Relaxed surfaces of LiPd2Si (Fm-3m)

Miller indices refer to the conventional cell with roughly a = 5.9 Å. A slab's termination, or an adsorbate's site, needn't be the most stable one. Unless it was free, the lattice is the bulk crystal's, which may come from another functional.

A (110) slab (7 Li, 14 Pd and 7 Si atoms), relaxed in r2SCAN:
28
Lattice="4.1748 0 0 0 5.904 0 0 0 26.8043" pbc="T T F"
Li 0 2.952 6.602
Si 0 0 7.223
Pd 2.087 1.38 7.301
Pd 2.087 4.524 7.301
Pd 0 1.502 9.244
Si 2.087 2.952 9.177
Pd 0 4.402 9.244
Li 2.087 0 9.318
Si 0 0 11.313
Pd 2.087 1.489 11.307
Li 0 2.952 11.335
Pd 2.087 4.415 11.307
Li 2.087 0 13.402
Pd 0 1.477 13.402
Si 2.087 2.952 13.402
Pd 0 4.427 13.402
Si 0 0 15.491
Pd 2.087 1.489 15.498
Li 0 2.952 15.469
Pd 2.087 4.415 15.498
Li 2.087 0 17.486
Pd 0 1.502 17.56
Si 2.087 2.952 17.627
Pd 0 4.402 17.56
Pd 2.087 1.38 19.503
Pd 2.087 4.524 19.503
Si 0 0 19.582
Li 0 2.952 20.202

A (331) slab (16 Li, 32 Pd and 16 Si atoms), relaxed in r2SCAN:
64
Lattice="4.1748 0 0 0 18.1974 0 0 0 25.1158" pbc="T T F"
Li 0 2.958 7.043
Pd 2.087 1.335 7.741
Pd 0 10.451 7.719
Si 0 0 7.924
Li 0 15.207 7.928
Li 2.087 6.122 7.959
Si 2.087 9.101 7.957
Pd 0 7.758 8.311
Pd 2.087 16.848 8.296
Pd 0 4.785 9.009
Pd 2.087 13.806 8.962
Si 2.087 3.411 9.08
Si 0 12.446 9.154
Pd 0 1.962 9.521
Pd 2.087 11.054 9.507
Li 2.087 0.479 9.975
Li 0 9.585 9.967
Pd 0 17.214 10.225
Pd 2.087 8.123 10.252
Si 0 6.726 10.517
Si 2.087 15.764 10.452
Pd 0 14.371 10.813
Pd 2.087 5.306 10.876
Li 0 3.833 11.291
Li 2.087 12.924 11.26
Pd 2.087 2.442 11.504
Pd 0 11.524 11.53
Si 0 0.956 11.879
Si 2.087 10.049 11.879
Pd 2.087 17.688 12.236
Pd 0 8.613 12.27
Li 0 16.262 12.532
Li 2.087 7.203 12.584
Pd 2.087 14.852 12.846
Pd 0 5.777 12.88
Si 2.087 4.311 13.237
Si 0 13.416 13.237
Pd 0 2.826 13.611
Pd 2.087 11.941 13.585
Li 2.087 1.434 13.825
Li 0 10.541 13.855
Pd 0 18.159 14.24
Pd 2.087 9.094 14.302
Si 2.087 16.739 14.599
Si 0 7.701 14.664
Pd 2.087 6.251 14.89
Pd 0 15.342 14.864
Li 0 4.788 15.141
Li 2.087 13.88 15.149
Pd 2.087 3.306 15.595
Pd 0 12.411 15.609
Si 0 1.856 16.036
Si 2.087 11.019 15.962
Pd 2.087 0.482 16.107
Pd 0 9.659 16.154
Pd 0 6.617 16.82
Pd 2.087 15.707 16.804
Si 2.087 5.268 17.191
Li 2.087 8.259 17.187
Si 0 14.364 17.159
Li 0 17.343 17.157
Pd 0 3.932 17.375
Pd 2.087 13.014 17.397
Li 2.087 2.31 18.073

A (331) slab (8 Li, 16 Pd and 8 Si atoms), relaxed in r2SCAN with the first 12 atoms held:
32
Lattice="4.1748 0 0 2.0874 9.0987 0 0 0 24.7772" pbc="T T F"
Si 4.175 6.704 10.526
Pd 2.087 5.268 10.865
Li 4.175 3.831 11.203
Pd 2.087 2.394 11.542
Si 4.175 0.958 11.881
Pd 4.175 8.62 12.219
Li 2.087 7.183 12.558
Pd 4.175 5.747 12.897
Si 2.087 4.31 13.235
Pd 4.175 2.873 13.574
Li 2.087 1.437 13.912
Pd 0 0 14.251
Li 4.175 2.936 7.031
Pd 2.087 1.307 7.724
Li 2.087 6.096 7.936
Si 2.087 9.066 7.921
Pd 4.175 7.718 8.305
Pd 4.175 4.772 8.972
Si 2.087 3.39 9.069
Pd 4.175 1.942 9.509
Li 2.087 0.474 9.957
Pd 2.087 8.106 10.229
Si 4.175 7.686 14.633
Pd 2.087 6.256 14.878
Li 4.175 4.772 15.171
Pd 2.087 3.29 15.628
Si 4.175 1.908 15.949
Pd 2.087 0.513 16.151
Pd 4.175 6.598 16.805
Si 2.087 5.255 17.167
Li 2.087 8.237 17.208
Pd 4.175 3.906 17.405

A (221) slab (11 Li, 22 Pd and 11 Si atoms), relaxed in r2SCAN:
44
Lattice="4.1748 0 0 0 12.5243 0 0 0 25.104" pbc="T T F"
Pd 2.087 1.328 7.403
Li 2.087 6.335 7.478
Si 0 0.012 7.772
Li 0 9.578 8.071
Pd 2.087 11.235 8.258
Pd 0 4.772 8.355
Si 2.087 3.455 8.643
Pd 0 2.1 9.126
Pd 2.087 8.34 9.236
Si 0 6.986 9.479
Li 2.087 0.7 9.723
Pd 2.087 5.591 10.039
Pd 0 11.815 10.163
Si 2.087 10.434 10.541
Li 0 4.163 10.705
Pd 2.087 2.801 11.076
Pd 0 9.068 11.055
Si 0 1.396 11.583
Li 2.087 7.64 11.595
Pd 0 6.291 11.982
Pd 2.087 12.515 12.117
Si 2.087 4.871 12.552
Li 0 11.133 12.552
Pd 2.087 9.75 12.987
Pd 0 3.45 13.122
Li 2.087 2.102 13.509
Si 0 8.345 13.521
Pd 0 0.673 14.049
Pd 2.087 6.94 14.028
Li 0 5.578 14.399
Si 2.087 11.831 14.563
Pd 0 10.451 14.941
Pd 2.087 4.15 15.065
Li 2.087 9.041 15.381
Si 0 2.755 15.625
Pd 2.087 1.401 15.868
Pd 0 7.641 15.978
Si 2.087 6.286 16.461
Pd 0 4.969 16.749
Pd 2.087 11.03 16.846
Li 0 0.163 17.033
Si 0 9.729 17.332
Li 2.087 3.407 17.626
Pd 2.087 8.413 17.701

A (531) slab (22 Li, 44 Pd and 22 Si atoms), relaxed in r2SCAN:
88
Lattice="7.2309 0 0 2.4103 14.2595 0 0 0 25.2575" pbc="T T F"
Li 4.862 1.588 7.213
Si 0.073 0.172 7.336
Li 5.944 8.625 7.325
Pd 2.317 0.839 7.653
Pd 3.465 7.894 7.671
Li 8.267 12.113 7.851
Li 7.198 5.11 7.997
Pd 7.27 2.44 8.065
Pd 8.389 9.532 8.102
Si 3.509 10.24 8.242
Si 2.396 3.203 8.275
Pd 4.731 4.036 8.529
Pd 5.831 11.126 8.518
Pd 3.525 12.74 8.784
Pd 2.422 5.583 8.952
Si 4.779 6.455 9.106
Si 5.907 13.544 9.11
Pd 5.953 0.121 9.348
Pd 7.136 7.317 9.459
Li 2.326 8.098 9.744
Li 1.153 0.973 9.765
Pd 3.664 1.758 9.895
Pd 4.807 8.906 9.933
Si 6.013 2.62 10.103
Si 7.185 9.771 10.107
Pd 1.191 3.483 10.44
Pd 2.427 10.64 10.435
Li 3.603 4.251 10.698
Li 4.791 11.419 10.697
Pd 6.053 5.08 10.834
Pd 7.256 12.2 10.773
Si 1.22 5.938 11.076
Si 2.434 13.058 11.068
Pd 3.632 6.712 11.408
Pd 4.83 13.846 11.4
Li 4.831 0.362 11.646
Li 6.038 7.508 11.662
Pd 7.211 1.235 11.92
Pd 8.427 8.396 11.932
Si 2.388 2.044 12.15
Si 3.6 9.196 12.143
Pd 4.83 2.83 12.331
Pd 6.037 9.976 12.352
Li 7.238 3.644 12.642
Li 8.429 10.819 12.615
Pd 2.4 4.487 12.906
Pd 3.606 11.633 12.927
Si 4.836 5.267 13.115
Si 6.048 12.419 13.108
Pd 7.24 6.067 13.326
Pd 8.456 13.228 13.337
Li 2.398 6.955 13.595
Li 3.605 14.102 13.611
Pd 4.804 7.751 13.849
Pd 3.606 0.617 13.857
Si 6.002 1.405 14.19
Si 7.216 8.526 14.181
Pd 2.383 9.383 14.424
Pd 1.18 2.263 14.485
Li 3.645 3.044 14.56
Li 4.833 10.212 14.56
Pd 6.009 3.823 14.822
Pd 7.245 10.98 14.818
Si 1.251 4.692 15.151
Si 2.423 11.843 15.155
Pd 3.629 5.557 15.325
Pd 4.772 12.705 15.362
Li 6.11 6.365 15.514
Li 7.283 13.49 15.493
Pd 1.3 7.146 15.798
Pd 0.072 0.083 15.91
Si 2.529 0.919 16.147
Si 3.657 8.008 16.151
Pd 6.014 8.88 16.306
Pd 4.911 1.723 16.473
Pd 2.605 3.338 16.739
Pd 3.705 10.427 16.729
Si 4.927 4.223 17.016
Si 6.04 11.26 16.982
Pd 7.278 4.931 17.156
Pd 8.396 12.023 17.192
Li 8.469 9.353 17.261
Li 7.4 2.35 17.407
Pd 4.971 6.57 17.587
Pd 6.119 13.624 17.604
Si 5.952 0.031 17.921
Li 2.492 5.838 17.932
Li 3.574 12.875 18.045

A (210) slab (16 Li, 32 Pd and 16 Si atoms), relaxed in r2SCAN:
64
Lattice="5.904 0 0 0 13.2018 0 0 0 24.8414" pbc="T T F"
Li 2.952 4.041 6.838
Si 0 3.782 7.366
Li 0 6.581 7.728
Li 2.952 12.925 7.73
Pd 1.437 1.99 7.999
Pd 4.467 1.99 7.999
Pd 1.5 8.71 7.967
Pd 4.404 8.71 7.967
Si 2.952 6.844 8.496
Si 0 0.075 8.604
Pd 1.5 4.754 9.036
Pd 4.404 4.754 9.036
Pd 1.409 11.336 9.2
Pd 4.495 11.336 9.2
Si 0 9.313 9.727
Si 2.952 2.746 9.753
Li 2.952 9.32 9.831
Li 0 2.732 9.884
Pd 1.439 7.244 10.425
Pd 4.465 7.244 10.425
Pd 1.515 0.68 10.497
Pd 4.389 0.68 10.497
Si 0 5.259 11.045
Li 2.952 5.307 11.098
Si 2.952 11.849 11.06
Li 0 11.918 11.167
Pd 1.494 3.317 11.774
Pd 4.41 3.317 11.774
Pd 1.449 9.877 11.763
Pd 4.455 9.877 11.763
Li 0 7.895 12.386
Si 2.952 7.896 12.382
Si 0 1.345 12.459
Li 2.952 1.346 12.455
Pd 1.458 5.924 13.068
Pd 4.446 5.924 13.068
Pd 1.503 12.566 13.079
Pd 4.401 12.566 13.079
Li 0 3.934 13.744
Li 2.952 10.525 13.674
Si 2.952 3.982 13.796
Si 0 10.594 13.781
Pd 1.437 8.561 14.344
Pd 4.467 8.561 14.344
Pd 1.513 1.997 14.417
Pd 4.391 1.997 14.417
Li 2.952 6.509 14.958
Li 0 13.123 15.011
Si 0 6.495 15.088
Si 2.952 13.13 15.115
Pd 1.543 11.107 15.641
Pd 4.361 11.107 15.641
Pd 1.452 4.488 15.806
Pd 4.452 4.488 15.806
Si 2.952 9.166 16.238
Si 0 2.398 16.345
Pd 1.515 7.251 16.842
Pd 4.389 7.251 16.842
Pd 1.452 0.531 16.874
Pd 4.452 0.531 16.874
Li 2.952 2.661 17.113
Li 0 9.518 17.112
Si 2.952 5.46 17.476
Li 0 5.2 18.004

A (210) slab (8 Li, 16 Pd and 8 Si atoms), relaxed in r2SCAN with the first 12 atoms held:
32
Lattice="5.904 0 0 -2.952 6.6009 0 0 0 24.1813" pbc="T T F"
Si 0 5.281 10.44
Li 2.952 5.281 10.44
Pd -1.476 3.3 11.101
Pd 1.476 3.3 11.101
Si 0 1.32 11.761
Li 2.952 1.32 11.761
Pd -1.476 5.941 12.421
Pd 1.476 5.941 12.421
Li 0 3.961 13.081
Si 2.952 3.961 13.081
Pd 1.476 1.98 13.741
Pd 4.428 1.98 13.741
Li 0 6.482 7.141
Pd 1.458 2.052 7.328
Pd 4.446 2.052 7.328
Si 0 0.18 7.901
Pd -1.537 4.775 8.507
Pd 1.537 4.775 8.507
Li 0 2.759 9.14
Si 2.952 2.766 9.067
Pd 1.511 0.69 9.809
Pd 4.393 0.69 9.809
Li 2.952 6.504 14.324
Si 0 6.52 14.444
Pd -1.463 4.49 15.116
Pd 1.463 4.49 15.116
Si 0 2.506 15.665
Pd 1.439 0.601 16.221
Pd 4.465 0.601 16.221
Li 2.952 2.756 16.574
Si 2.952 5.419 16.843
Li 0 5.13 17.331

A (531) slab (11 Li, 22 Pd and 11 Si atoms), relaxed in r2SCAN with the first 16 atoms held:
44
Lattice="7.2309 0 0 -1.2051 7.1298 0 0 0 25.0081" pbc="T T F"
Li 2.41 2.852 10.633
Pd 1.205 5.093 10.882
Si 1.205 0.204 11.132
Pd 0 2.444 11.381
Li 6.026 4.685 11.631
Pd 4.821 6.926 11.88
Si 4.821 2.037 12.13
Pd 3.615 4.278 12.379
Li 2.41 6.519 12.629
Pd 2.41 1.63 12.878
Si 1.205 3.87 13.128
Pd 0 6.111 13.377
Li 0 1.222 13.627
Pd 6.026 3.463 13.876
Si 4.821 5.704 14.126
Pd 4.821 0.815 14.375
Li 4.875 4.554 7.232
Si 7.038 0.063 7.359
Pd 6.011 2.166 7.643
Li 1.06 6.15 7.802
Pd 3.609 6.765 8.07
Si 3.692 1.837 8.263
Pd 2.461 3.984 8.522
Pd 1.282 1.391 8.798
Si 0.085 3.613 9.109
Pd 6.12 5.88 9.388
Li 6.054 0.999 9.754
Pd 4.871 3.329 9.898
Si 3.622 5.491 10.108
Pd 3.55 0.593 10.408
Li 3.592 3.073 14.564
Pd 2.43 5.318 14.806
Si 2.387 0.45 15.138
Pd 1.156 2.643 15.339
Li -0.074 4.972 15.549
Pd 7.162 0.086 15.809
Si 5.94 2.289 16.163
Pd 4.687 4.481 16.317
Pd 3.536 1.959 16.728
Si 2.302 4.142 16.995
Pd 1.186 6.354 17.152
Li 3.742 6.807 17.229
Pd -0.048 3.81 17.586
Li 1.088 1.481 17.92

A (311) slab (14 Li, 28 Pd and 14 Si atoms), relaxed in r2SCAN:
56
Lattice="7.2309 0 0 2.4103 7.9941 0 0 0 26.7409" pbc="T T F"
Si 7.18 0.027 7.416
Li 2.408 1.494 7.56
Li 3.704 5.425 7.584
Pd 4.95 0.686 7.817
Pd 6.201 4.657 7.842
Pd 8.544 6.184 8.532
Pd 7.282 2.126 8.553
Si 4.888 2.905 8.897
Si 6.159 6.834 8.903
Pd 3.741 7.597 9.333
Pd 2.503 3.604 9.386
Li 6.087 0.339 9.916
Li 7.311 4.344 9.9
Pd 3.59 1.089 10.201
Pd 4.8 5.104 10.222
Si 1.214 1.836 10.67
Si 2.414 5.793 10.665
Pd 5.991 2.555 11.188
Pd 7.211 6.548 11.201
Li 3.617 3.265 11.591
Li 4.839 7.266 11.606
Pd 2.431 7.993 12.048
Pd 1.204 3.995 12.066
Si 4.799 0.736 12.464
Si 5.998 4.731 12.471
Pd 2.412 1.455 12.885
Pd 3.617 5.449 12.883
Li 7.231 2.18 13.37
Li 8.436 6.177 13.37
Pd 4.819 2.906 13.856
Pd 6.024 6.906 13.858
Si 2.432 3.624 14.277
Si 3.643 7.624 14.27
Pd 6.027 0.366 14.675
Pd 7.211 4.361 14.693
Li 3.614 1.095 15.15
Li 4.802 5.088 15.135
Pd 2.431 5.806 15.54
Pd 1.24 1.806 15.553
Si 6.016 2.524 16.071
Si 7.227 6.561 16.076
Pd 3.641 3.272 16.54
Pd 4.841 7.251 16.519
Li 7.151 0.017 16.841
Li 8.375 4.021 16.824
Pd 4.728 0.756 17.355
Pd 5.9 4.757 17.408
Si 2.343 1.456 17.844
Si 3.482 5.52 17.838
Pd 7.18 2.235 18.188
Pd 8.328 6.17 18.209
Pd 2.281 3.674 18.924
Pd 3.44 7.698 18.899
Li 4.823 2.866 19.181
Li 5.937 6.929 19.157
Si 7.282 4.333 19.325
